Relaxed structures from a DFT study of As on Ir's site at the coherent twin boundary on (111) in Ir (Fm-3m)

They can include metastable forms and reference structures, such as a clean host or a free molecule. Learned potentials proposed many of the starting structures, and made any amorphous part.

A guest at one site (AsIr191), relaxed in r2SCAN:
192
Lattice="8.1569 -4.7094 0 0 9.4187 0 0 0 35.5277" pbc="T T T"
Ir 4.078 -2.355 -0.003
Ir 6.794 -2.349 -0.003
As 0 0 -0.003
Ir 2.726 0 -0.003
Ir 5.438 0 -0.003
Ir 6.794 2.349 -0.003
Ir 1.363 2.361 -0.003
Ir 4.078 2.355 -0.003
Ir 0 4.709 -0.003
Ir 2.719 4.709 -0.003
Ir 5.431 4.709 -0.003
Ir 1.363 7.058 -0.003
Ir 5.446 -3.144 2.212
Ir 1.368 -0.79 2.234
Ir 4.081 -0.787 2.219
Ir 6.798 -0.781 2.219
Ir 0 1.579 2.234
Ir 2.711 1.565 2.212
Ir 5.435 1.569 2.219
Ir 1.359 3.928 2.219
Ir 4.076 3.922 2.219
Ir 6.789 3.92 2.234
Ir 0 6.288 2.212
Ir 2.722 6.278 2.219
Ir 6.798 -3.925 4.446
Ir 5.442 -1.57 4.44
Ir 1.359 0.785 4.446
Ir 4.076 0.781 4.44
Ir 6.796 0.789 4.44
Ir 2.715 3.139 4.44
Ir 1.361 5.498 4.44
Ir 4.081 5.491 4.44
Ir 0 7.849 4.446
Ir 2.724 -1.573 4.453
Ir 0 3.146 4.453
Ir 5.432 3.136 4.453
Ir 4.076 -2.353 6.644
Ir 4.081 2.356 6.644
Ir 0 4.706 6.644
Ir 6.796 -2.355 6.655
Ir 0 0 6.65
Ir 2.719 0.001 6.655
Ir 5.438 0 6.653
Ir 1.361 2.354 6.655
Ir 6.799 2.354 6.655
Ir 2.719 4.709 6.653
Ir 5.438 4.711 6.655
Ir 1.358 7.064 6.655
Ir 5.438 -3.139 8.878
Ir 1.359 -0.785 8.88
Ir 4.078 -0.786 8.882
Ir 6.798 -0.784 8.882
Ir 0 1.569 8.88
Ir 2.719 1.57 8.878
Ir 5.437 1.57 8.882
Ir 1.359 3.925 8.882
Ir 4.078 3.923 8.882
Ir 6.798 3.925 8.88
Ir 0 6.279 8.878
Ir 2.72 6.28 8.882
Ir 4.079 -2.355 11.108
Ir 6.798 -2.354 11.11
Ir 0 0 11.11
Ir 2.719 -0.001 11.11
Ir 5.438 0 11.108
Ir 1.359 2.355 11.11
Ir 4.078 2.355 11.108
Ir 6.797 2.355 11.11
Ir 0 4.71 11.108
Ir 2.719 4.709 11.108
Ir 5.438 4.709 11.11
Ir 1.36 7.064 11.11
Ir 6.797 -3.924 13.318
Ir 2.719 -1.57 13.318
Ir 5.437 -1.57 13.317
Ir 1.36 0.785 13.318
Ir 4.079 0.785 13.317
Ir 6.798 0.784 13.317
Ir 0 3.14 13.318
Ir 2.72 3.14 13.317
Ir 5.437 3.139 13.318
Ir 1.359 5.494 13.317
Ir 4.078 5.495 13.317
Ir 0 7.849 13.318
Ir 5.438 -3.14 15.541
Ir 1.359 -0.785 15.54
Ir 4.078 -0.785 15.541
Ir 6.798 -0.785 15.541
Ir 0 1.57 15.54
Ir 2.719 1.57 15.541
Ir 5.438 1.57 15.541
Ir 1.359 3.925 15.541
Ir 4.079 3.924 15.541
Ir 6.797 3.924 15.54
Ir 0 6.28 15.541
Ir 2.719 6.279 15.541
Ir 4.078 -2.355 17.76
Ir 6.797 -2.355 17.76
Ir 0 0 17.76
Ir 2.719 0 17.76
Ir 5.438 0 17.76
Ir 1.36 2.355 17.76
Ir 4.078 2.355 17.76
Ir 6.797 2.355 17.76
Ir 0 4.709 17.76
Ir 2.719 4.709 17.76
Ir 5.438 4.709 17.76
Ir 1.36 7.064 17.76
Ir 6.797 -3.924 19.98
Ir 2.719 -1.57 19.98
Ir 5.438 -1.57 19.98
Ir 1.359 0.785 19.98
Ir 4.078 0.785 19.98
Ir 6.798 0.785 19.98
Ir 0 3.139 19.98
Ir 2.719 3.139 19.98
Ir 5.438 3.14 19.98
Ir 1.359 5.494 19.98
Ir 4.079 5.495 19.98
Ir 0 7.849 19.98
Ir 5.437 -3.139 22.202
Ir 1.36 -0.785 22.203
Ir 4.079 -0.785 22.203
Ir 6.798 -0.784 22.203
Ir 0 1.57 22.203
Ir 2.719 1.57 22.202
Ir 5.437 1.57 22.203
Ir 1.359 3.925 22.203
Ir 4.078 3.924 22.203
Ir 6.797 3.924 22.203
Ir 0 6.279 22.202
Ir 2.72 6.279 22.203
Ir 4.078 -2.355 24.412
Ir 6.797 -2.355 24.411
Ir 0 0 24.411
Ir 2.719 0.001 24.411
Ir 5.438 0 24.412
Ir 1.36 2.355 24.411
Ir 4.079 2.355 24.412
Ir 6.798 2.354 24.411
Ir 0 4.709 24.412
Ir 2.719 4.709 24.412
Ir 5.438 4.71 24.411
Ir 1.359 7.064 24.411
Ir 6.798 -3.925 26.64
Ir 2.719 -1.57 26.643
Ir 5.437 -1.57 26.639
Ir 1.359 0.785 26.64
Ir 4.078 0.786 26.639
Ir 6.798 0.784 26.639
Ir 0 3.14 26.643
Ir 2.72 3.139 26.639
Ir 5.438 3.139 26.643
Ir 1.359 5.494 26.639
Ir 4.078 5.495 26.639
Ir 0 7.849 26.64
Ir 4.081 -2.356 28.877
Ir 6.799 -2.354 28.866
Ir 0 0 28.87
Ir 2.719 -0.001 28.866
Ir 5.438 0 28.868
Ir 1.358 2.355 28.866
Ir 4.076 2.353 28.877
Ir 6.796 2.355 28.866
Ir 0 4.712 28.877
Ir 2.719 4.709 28.868
Ir 5.438 4.708 28.866
Ir 1.361 7.065 28.866
Ir 5.432 -3.136 31.068
Ir 1.359 -0.785 31.075
Ir 4.076 -0.781 31.08
Ir 6.796 -0.789 31.08
Ir 0 1.569 31.075
Ir 2.724 1.573 31.068
Ir 5.442 1.57 31.08
Ir 1.361 3.92 31.08
Ir 4.081 3.928 31.08
Ir 6.798 3.925 31.075
Ir 0 6.273 31.068
Ir 2.715 6.28 31.08
Ir 6.789 -3.92 33.286
Ir 2.711 -1.565 33.308
Ir 5.435 -1.569 33.302
Ir 1.368 0.79 33.286
Ir 4.081 0.787 33.302
Ir 6.798 0.781 33.302
Ir 0 3.131 33.308
Ir 2.722 3.141 33.302
Ir 5.446 3.144 33.308
Ir 1.359 5.491 33.302
Ir 4.076 5.496 33.302
Ir 0 7.839 33.286
